Relaxed structures from a DFT study of an adlayer of Cp on Al-terminated γ-TiAl(110)

They can include metastable forms and reference structures, such as a clean host or a free molecule. Learned potentials proposed many of the starting structures, and made any amorphous part.

A slab (Al64C50H50Ti48), relaxed in rev-vdW-DF2 with the first 64 atoms held:
212
Lattice="13.8647 0 0 -4.3372 13.1689 0 0 0 27.5" pbc="T T F"
Al 5.795 0.823 6
Al 12.727 0.823 6
Al 3.519 2.469 6
Al 10.452 2.469 6
Al 1.244 4.115 6
Al 8.177 4.115 6
Al -1.031 5.761 6
Al 5.901 5.761 6
Al 3.626 7.407 6
Al 10.559 7.407 6
Al 1.351 9.054 6
Al 8.283 9.054 6
Al -0.924 10.7 6
Al 6.008 10.7 6
Al -3.2 12.346 6
Al 3.733 12.346 6
Ti 3.466 0 7.404
Ti 10.399 0 7.404
Ti 1.191 1.646 7.404
Ti 8.123 1.646 7.404
Ti -1.084 3.292 7.404
Ti 5.848 3.292 7.404
Ti 3.573 4.938 7.404
Ti 10.505 4.938 7.404
Ti 1.298 6.584 7.404
Ti 8.23 6.584 7.404
Ti -0.978 8.23 7.404
Ti 5.955 8.23 7.404
Ti -3.253 9.877 7.404
Ti 3.679 9.877 7.404
Ti 1.404 11.523 7.404
Ti 8.337 11.523 7.404
Al 5.795 0.823 8.808
Al 12.727 0.823 8.808
Al 3.519 2.469 8.808
Al 10.452 2.469 8.808
Al 1.244 4.115 8.808
Al 8.177 4.115 8.808
Al -1.031 5.761 8.808
Al 5.901 5.761 8.808
Al 3.626 7.407 8.808
Al 10.559 7.407 8.808
Al 1.351 9.054 8.808
Al 8.283 9.054 8.808
Al -0.924 10.7 8.808
Al 6.008 10.7 8.808
Al -3.2 12.346 8.808
Al 3.733 12.346 8.808
Ti 3.466 0 10.212
Ti 10.399 0 10.212
Ti 1.191 1.646 10.212
Ti 8.123 1.646 10.212
Ti -1.084 3.292 10.212
Ti 5.848 3.292 10.212
Ti 3.573 4.938 10.212
Ti 10.505 4.938 10.212
Ti 1.298 6.584 10.212
Ti 8.23 6.584 10.212
Ti -0.978 8.23 10.212
Ti 5.955 8.23 10.212
Ti -3.253 9.877 10.212
Ti 3.679 9.877 10.212
Ti 1.404 11.523 10.212
Ti 8.337 11.523 10.212
Al -1.04 5.763 11.548
Al 5.784 0.833 11.635
Al 3.537 2.508 11.594
Al 8.211 4.056 11.642
Al 1.267 4.165 11.577
Al 5.943 5.703 11.581
Al 3.659 7.396 11.557
Al 10.531 7.422 11.609
Al 8.294 9.004 11.64
Al 1.316 9.114 11.607
Al 5.994 10.649 11.629
Al -0.956 10.743 11.649
Al -3.218 12.377 11.634
Al 12.7 0.845 11.672
Al 10.48 2.422 11.666
Al 3.717 12.286 11.653
Ti 1.312 6.694 12.884
Ti -1.031 8.275 12.941
Ti 3.418 0.118 12.977
Ti 8.096 1.541 12.975
Ti 10.513 4.928 12.982
Ti 3.682 4.958 12.973
Ti 8.21 6.447 13.001
Ti 3.65 9.791 12.976
Ti 8.303 11.409 12.993
Ti 1.228 1.901 13.108
Ti 5.948 3.316 13.145
Ti 5.968 8.01 13.06
Ti 1.306 11.53 13.092
Ti -0.999 3.378 13.25
Ti -3.12 10.018 13.341
Ti 5.946 13.002 13.267
Al -0.872 5.901 14.165
Al 12.649 0.688 14.325
Al 3.547 2.457 14.35
H 4.707 4.137 14.32
Al 1.516 4.501 14.322
Al 10.409 7.304 14.349
Al 3.547 7.432 14.282
Al -3.195 12.661 14.334
Al 10.495 2.486 14.381
Al 8.351 9.027 14.381
Al 5.657 0.723 14.523
Al 6.014 10.503 14.451
H 8.431 2.298 14.632
H -0.733 8.674 14.743
Al 1.401 9.238 14.672
Al 3.506 12.01 14.651
C 7.257 2.496 14.853
Al 5.973 5.679 14.859
C -1.891 8.753 14.957
Al -0.722 11.49 15.046
C 0.383 2.942 15.183
H -3.107 10.623 15.238
H 5.687 12.89 15.213
H 0.866 1.951 15.32
C 12.725 2.952 15.323
C 7.065 3.901 15.364
Al 8.958 4.812 15.358
C 10.787 0.505 15.627
C -1.362 4.442 15.624
C -2.131 10.061 15.634
H 6.384 7.871 15.719
C 6.886 1.594 15.996
H 11.502 4.712 15.955
C -2.274 7.697 15.983
H -1.608 6.829 16.087
H 8.058 12.166 16.059
H 7.519 0.726 16.214
H 12.419 2.367 16.204
C 6.844 8.729 16.199
C 0.814 3.939 16.269
H 4.524 7.062 16.343
H 0.068 7.828 16.298
C 7.644 13.144 16.308
H 3.522 4.525 16.358
H 2.424 6.738 16.396
H 9.212 1.862 16.532
C -0.24 4.772 16.525
H 3.426 10.588 16.524
C 10.231 1.48 16.555
H 8.919 7.982 16.603
C 0.933 8.402 16.636
C 8.181 8.775 16.691
C 3.332 11.668 16.736
C 6.685 3.74 16.771
C 5.018 6.167 16.765
H 10.275 6.169 16.834
H 5.033 9.844 16.829
C 6.119 9.821 16.772
H 1.72 3.876 16.863
C 2.177 7.68 16.882
C -2.47 9.728 17.043
H 1.104 11.633 16.974
C -1.265 12.514 16.963
C -2.699 12.823 16.979
C 6.566 2.43 17.122
C 4.111 5.055 17.103
H -3.513 12.104 17.07
C 3.741 0.584 17.174
C 1.506 1.022 17.225
C -2.541 8.393 17.231
H 4.812 0.702 17.272
C 2.799 1.604 17.287
C 9.661 5.366 17.274
H -0.247 5.571 17.27
H 0.567 1.547 17.372
H -0.887 11.606 17.444
C 2.049 11.986 17.362
H 3.047 2.636 17.513
H 6.59 4.563 17.47
H 5.39 12.245 17.491
C 12.055 0.563 17.598
C 8.248 9.846 17.621
C 4.322 12.258 17.649
C 11.011 1.464 17.742
C 7.002 10.457 17.689
C 0.786 9.288 17.773
H -2.649 10.464 17.821
H 11.348 3.951 17.855
H 7.863 6.595 17.862
C 2.776 8.205 18.022
H -0.083 9.908 17.969
H 6.326 2.068 18.119
C 10.424 4.443 18.134
C 5.591 6.547 18.074
C 8.595 5.858 18.152
H 6.186 7.441 18.246
H 11.103 7.89 18.175
H 9.115 10.106 18.22
H 12.785 0.306 18.364
C 4.212 4.766 18.44
H 6.75 11.271 18.36
H 3.722 7.892 18.452
C 2.257 12.702 18.512
H 10.77 2.021 18.64
C 1.909 9.188 18.573
C 3.675 12.888 18.68
H 3.716 3.956 18.974
C 5.12 5.705 19.044
H 1.487 13.068 19.192
C 9.806 4.349 19.354
C 8.662 5.221 19.363
H 8.485 0.296 19.475
H 2.115 9.782 19.462
H 5.361 5.751 20.106
H 10.135 3.736 20.194
H 7.969 5.35 20.193

A slab (Al64Ti48), relaxed in rev-vdW-DF2 with the first 64 atoms held:
112
Lattice="13.8647 0 0 -4.3372 13.1689 0 0 0 27.5" pbc="T T F"
Al 5.795 0.823 6
Al 12.727 0.823 6
Al 3.519 2.469 6
Al 10.452 2.469 6
Al 1.244 4.115 6
Al 8.177 4.115 6
Al -1.031 5.761 6
Al 5.901 5.761 6
Al 3.626 7.407 6
Al 10.559 7.407 6
Al 1.351 9.054 6
Al 8.283 9.054 6
Al -0.924 10.7 6
Al 6.008 10.7 6
Al -3.2 12.346 6
Al 3.733 12.346 6
Ti 3.466 0 7.404
Ti 10.399 0 7.404
Ti 1.191 1.646 7.404
Ti 8.123 1.646 7.404
Ti -1.084 3.292 7.404
Ti 5.848 3.292 7.404
Ti 3.573 4.938 7.404
Ti 10.505 4.938 7.404
Ti 1.298 6.584 7.404
Ti 8.23 6.584 7.404
Ti -0.978 8.23 7.404
Ti 5.955 8.23 7.404
Ti -3.253 9.877 7.404
Ti 3.679 9.877 7.404
Ti 1.404 11.523 7.404
Ti 8.337 11.523 7.404
Al 5.795 0.823 8.808
Al 12.727 0.823 8.808
Al 3.519 2.469 8.808
Al 10.452 2.469 8.808
Al 1.244 4.115 8.808
Al 8.177 4.115 8.808
Al -1.031 5.761 8.808
Al 5.901 5.761 8.808
Al 3.626 7.407 8.808
Al 10.559 7.407 8.808
Al 1.351 9.054 8.808
Al 8.283 9.054 8.808
Al -0.924 10.7 8.808
Al 6.008 10.7 8.808
Al -3.2 12.346 8.808
Al 3.733 12.346 8.808
Ti 3.466 0 10.212
Ti 10.399 0 10.212
Ti 1.191 1.646 10.212
Ti 8.123 1.646 10.212
Ti -1.084 3.292 10.212
Ti 5.848 3.292 10.212
Ti 3.573 4.938 10.212
Ti 10.505 4.938 10.212
Ti 1.298 6.584 10.212
Ti 8.23 6.584 10.212
Ti -0.978 8.23 10.212
Ti 5.955 8.23 10.212
Ti -3.253 9.877 10.212
Ti 3.679 9.877 10.212
Ti 1.404 11.523 10.212
Ti 8.337 11.523 10.212
Al 5.796 0.822 11.63
Al 12.728 0.823 11.629
Al 3.52 2.469 11.63
Al 10.451 2.47 11.629
Al 1.244 4.115 11.63
Al 8.175 4.117 11.631
Al -1.031 5.761 11.63
Al 5.9 5.762 11.632
Al 3.626 7.407 11.631
Al 10.558 7.408 11.63
Al 1.351 9.053 11.631
Al 8.282 9.054 11.63
Al -0.924 10.699 11.632
Al 6.008 10.701 11.632
Al -3.198 12.345 11.631
Al 3.734 12.346 11.632
Ti 3.471 0.002 13.049
Ti 10.402 0.005 13.049
Ti 1.193 1.644 13.048
Ti 8.124 1.648 13.049
Ti 5.845 3.29 13.049
Ti 12.779 3.29 13.047
Ti 10.503 4.94 13.048
Ti 8.23 6.589 13.049
Ti 10.61 9.873 13.049
Ti 8.338 11.524 13.049
Ti 3.57 4.936 13.05
Ti 1.296 6.582 13.051
Ti -0.979 8.227 13.05
Ti 5.954 8.234 13.051
Ti 3.678 9.875 13.053
Ti 1.407 11.523 13.051
Al 5.797 0.822 14.367
Al 12.729 0.823 14.367
Al 3.519 2.469 14.366
Al 10.451 2.472 14.367
Al 1.242 4.112 14.366
Al 8.174 4.118 14.367
Al -1.033 5.758 14.366
Al 5.9 5.762 14.367
Al 3.626 7.406 14.368
Al 10.558 7.407 14.366
Al 1.35 9.052 14.368
Al 8.282 9.056 14.366
Al -0.924 10.699 14.367
Al 6.008 10.703 14.366
Al -3.196 12.345 14.367
Al 3.736 12.347 14.366
